Relaxed crystal structures

SnSO4 (Pnma), relaxed in HSEsol:
{"group": "Pnma", "cell": {"a": 9.198, "b": 5.177, "c": 7.584}, "sites": [["Sn", "4c", 0.1896, 0.25, 0.2548], ["S", "4c", 0.0956, 0.25, 0.6897], ["O", "4c", 0.9453, 0.25, 0.6334], ["O", "4c", 0.1989, 0.25, 0.5392], ["O", "8d", 0.1268, 0.018, 0.7965]]}

SnB2O4 (Pbcn), relaxed in HSE06:
{"group": "Pbcn", "cell": {"a": 12.486, "b": 4.419, "c": 6.032}, "sites": [["Sn", "4c", 0, 0.2538, 0.25], ["B", "8d", 0.199, 0.8527, 0.1254], ["O", "8d", 0.1008, 0.9438, 0.06], ["O", "8d", 0.2835, 0.0465, 0.1611]]}

SnSO4 (I41/amd), relaxed in HSE06:
{"group": "I4_1/amd", "origin": 2, "cell": {"a": 7.422, "c": 6.336}, "sites": [["Sn", "4a", 0, 0.75, 0.125], ["S", "4b", 0, 0.25, 0.375], ["O", "16h", 0, 0.0905, 0.2351]]}

Hf2SnO6 (Pbcn), relaxed in HSE06:
{"group": "Pbcn", "cell": {"a": 14.55, "b": 5.736, "c": 5.233}, "sites": [["Sn", "4c", 0, 0.1664, 0.25], ["Hf", "8d", 0.1658, 0.3254, 0.7399], ["O", "8d", 0.0905, 0.3901, 0.4108], ["O", "8d", 0.0752, 0.1071, 0.9216], ["O", "8d", 0.2591, 0.108, 0.5692]]}

Zr2SnO6 (P42/mnm), relaxed in HSE06:
{"group": "P4_2/mnm", "cell": {"a": 4.827, "c": 9.689}, "sites": [["Sn", "2a", 0, 0, 0], ["Zr", "4e", 0, 0, 0.3339], ["O", "4f", 0.3038, 0.3038, 0], ["O", "8j", 0.3068, 0.3068, 0.3361]]}
